Relaxed structures: Im-3m Fe(100) on P42/mnm IrO2(110)

5 cells of Fe(100) on 2 of IrO2(110), with [012] along [001]; the film is strained by −1.0% and −1.0% in the plane and +1.1% along its normal. The learned potential PET-MAD placed the film on the substrate, for up to three pairs of terminations. DFT then relaxed up to 6 Å on each side of the interface, with the rest of the substrate held and the rest of the film rigid, and the same atoms of each slab alone.

The strained slab of Im-3m Fe(100) alone (Fe45), relaxed in r2SCAN+rVV10:
45
Lattice="6.3177 0 0 0 6.3217 0 0 0 25.6" pbc="T T F"
Fe 0.485 0.395 7.053
Fe 3.012 1.66 7.053
Fe 5.54 2.924 7.053
Fe 1.749 4.188 7.053
Fe 4.276 5.453 7.053
Fe 4.907 1.028 8.442
Fe 1.117 2.293 8.442
Fe 3.644 3.557 8.442
Fe 6.171 4.821 8.442
Fe 2.38 6.086 8.442
Fe 0.485 0.396 9.911
Fe 3.012 1.661 9.911
Fe 5.539 2.925 9.911
Fe 1.749 4.189 9.911
Fe 4.276 5.454 9.911
Fe 4.907 1.028 11.357
Fe 1.117 2.293 11.357
Fe 3.644 3.557 11.357
Fe 6.171 4.821 11.357
Fe 2.381 6.086 11.357
Fe 0.485 0.396 12.8
Fe 3.012 1.66 12.8
Fe 5.539 2.925 12.8
Fe 1.749 4.189 12.8
Fe 4.276 5.453 12.8
Fe 4.907 1.028 14.243
Fe 1.117 2.293 14.243
Fe 3.644 3.557 14.243
Fe 6.171 4.821 14.243
Fe 2.381 6.086 14.243
Fe 0.485 0.396 15.687
Fe 3.012 1.66 15.687
Fe 5.539 2.925 15.687
Fe 1.749 4.189 15.687
Fe 4.276 5.453 15.687
Fe 4.907 1.028 17.13
Fe 1.117 2.293 17.13
Fe 3.644 3.557 17.13
Fe 6.171 4.821 17.13
Fe 2.381 6.086 17.13
Fe 0.485 0.396 18.573
Fe 3.012 1.66 18.573
Fe 5.539 2.925 18.573
Fe 1.749 4.189 18.573
Fe 4.276 5.453 18.573
